Relaxed crystal structures

AcBO3 (Pnma), relaxed in r2SCAN:
{"group": "Pnma", "cell": {"a": 6.108, "b": 5.215, "c": 8.5}, "sites": [["Ac", "4c", 0.2443, 0.25, 0.0842], ["B", "4c", 0.0824, 0.25, 0.7406], ["O", "4c", 0.095, 0.25, 0.5792], ["O", "8d", 0.0856, 0.022, 0.8223]]}
